Relaxed structures: Ba2CuSe3

In Ba2CuSe3, every Se atom was replaced by S or Te. Each began in the structure of Ba2CuSe3, and the atoms and the lattice relaxed within its symmetry.

Ba2CuS3 (P-6), held on the lattice of Ba2CuSe3, spin-polarized, relaxed in PBEsol (VASP):
{"group": "P-6", "cell": {"a": 7.391, "c": 4.883}, "sites": [["Ba", "1c", "1/3", "2/3", 0], ["Ba", "1f", "2/3", "1/3", 0.5], ["Cu", "1b", 0, 0, 0.5], ["S", "3k", 0.0771, 0.3337, 0.5]]}
